Relaxed crystal structures

Li2PbO3 (C2/c), relaxed in r2SCAN+rVV10:
{"group": "C2/c", "cell": {"a": 5.354, "b": 9.257, "c": 5.432, "beta": 110.18}, "sites": [["Li", "4e", 0, 0.2432, 0.25], ["Li", "4e", 0, 0.9191, 0.25], ["Pb", "4e", 0, 0.5897, 0.25], ["O", "4c", 0.25, 0.25, 0], ["O", "8f", 0.2443, 0.42, 0.5074]]}

PbSb2O6 (P-31m), relaxed in r2SCAN+rVV10:
{"group": "P-31m", "cell": {"a": 5.31, "c": 5.352}, "sites": [["Pb", "1a", 0, 0, 0], ["Sb", "2d", "1/3", "2/3", 0.5], ["O", "6k", 0.3794, 0, 0.2937]]}

CaPbTeO6 (P312), relaxed in r2SCAN+rVV10:
{"group": "P312", "cell": {"a": 5.408, "c": 4.915}, "sites": [["Ca", "1a", 0, 0, 0], ["Pb", "1d", "1/3", "2/3", 0.5], ["Te", "1f", "2/3", "1/3", 0.5], ["O", "6l", 0.3783, 0.032, 0.2764]]}

PbO2 (Fm-3m), relaxed in r2SCAN+rVV10:
{"group": "Fm-3m", "cell": {"a": 5.301}, "sites": [["Pb", "4a", 0, 0, 0], ["O", "8c", 0.25, 0.25, 0.25]]}

PbZnTeO6 (P312), relaxed in r2SCAN+rVV10:
{"group": "P312", "cell": {"a": 5.178, "c": 4.582}, "sites": [["Pb", "1a", 0, 0, 0], ["Zn", "1d", "1/3", "2/3", 0.5], ["Te", "1f", "2/3", "1/3", 0.5], ["O", "6l", 0.3621, 0.0175, 0.2664]]}

PbTiGeO6 (P312), relaxed in r2SCAN+rVV10:
{"group": "P312", "cell": {"a": 5.024, "c": 4.55}, "sites": [["Pb", "1a", 0, 0, 0], ["Ti", "1d", "1/3", "2/3", 0.5], ["Ge", "1f", "2/3", "1/3", 0.5], ["O", "6l", 0.3643, 0.0088, 0.2728]]}

PbGaNbO6 (P312), relaxed in r2SCAN+rVV10:
{"group": "P312", "cell": {"a": 5.139, "c": 4.597}, "sites": [["Pb", "1a", 0, 0, 0], ["Ga", "1d", "1/3", "2/3", 0.5], ["Nb", "1f", "2/3", "1/3", 0.5], ["O", "6l", 0.3518, -0.001, 0.2682]]}

PbTiO4 (P21212), relaxed in r2SCAN:
{"group": "P2_12_12", "cell": {"a": 5.129, "b": 4.765, "c": 5.846}, "sites": [["Pb", "2a", 0, 0, 0.9202], ["Ti", "2b", 0, 0.5, 0.4402], ["O", "4c", 0.1616, 0.2805, 0.1636], ["O", "4c", 0.3133, 0.743, 0.3782]]}

PbTiO4 (P21/c), relaxed in r2SCAN:
{"group": "P2_1/c", "cell": {"a": 5.661, "b": 4.83, "c": 5.682, "beta": 111.04}, "sites": [["Ti", "2a", 0, 0, 0], ["Pb", "2d", 0.5, 0, 0.5], ["O", "4e", 0.8725, 0.2935, 0.1798], ["O", "4e", 0.335, 0.3342, 0.6227]]}

PbSi2O6 (P-31m), relaxed in r2SCAN+rVV10:
{"group": "P-31m", "cell": {"a": 4.705, "c": 4.525}, "sites": [["Pb", "1a", 0, 0, 0], ["Si", "2d", "1/3", "2/3", 0.5], ["O", "6k", 0.3732, 0, 0.2864]]}

PbSi2O6 (P-31m), relaxed in r2SCAN:
{"group": "P-31m", "cell": {"a": 4.713, "c": 4.543}, "sites": [["Pb", "1a", 0, 0, 0], ["Si", "2d", "1/3", "2/3", 0.5], ["O", "6k", 0.3733, 0, 0.2872]]}

SiO2 (P42/mnm), relaxed in r2SCAN+rVV10:
{"group": "P4_2/mnm", "cell": {"a": 4.176, "c": 2.668}, "sites": [["Si", "2a", 0, 0, 0], ["O", "4f", 0.3058, 0.3058, 0]]}

PbZnO3 (R3c), relaxed in r2SCAN+rVV10:
{"group": "R3c", "cell": {"a": 5.417, "c": 14.261}, "sites": [["Zn", "6a", 0, 0, 0.286], ["Pb", "6a", 0, 0, 0.0046], ["O", "18b", 0.0263, 0.3764, 0.062]]}

PbSi2O6 (C2/c), relaxed in r2SCAN+rVV10:
{"group": "C2/c", "cell": {"a": 9.924, "b": 9.082, "c": 5.34, "beta": 109.42}, "sites": [["Pb", "4e", 0, 0.8783, 0.25], ["Si", "8f", 0.2998, 0.0807, 0.2703], ["O", "8f", 0.1231, 0.0688, 0.1599], ["O", "8f", 0.3445, 0.251, 0.3214], ["O", "8f", 0.3571, 0.014, 0.042]]}

PbSi2O6 (P42/mnm), relaxed in r2SCAN+rVV10:
{"group": "P4_2/mnm", "cell": {"a": 4.452, "c": 8.67}, "sites": [["Pb", "2a", 0, 0, 0], ["Si", "4e", 0, 0, 0.3324], ["O", "4f", 0.3318, 0.3318, 0], ["O", "8j", 0.2893, 0.2893, 0.3098]]}
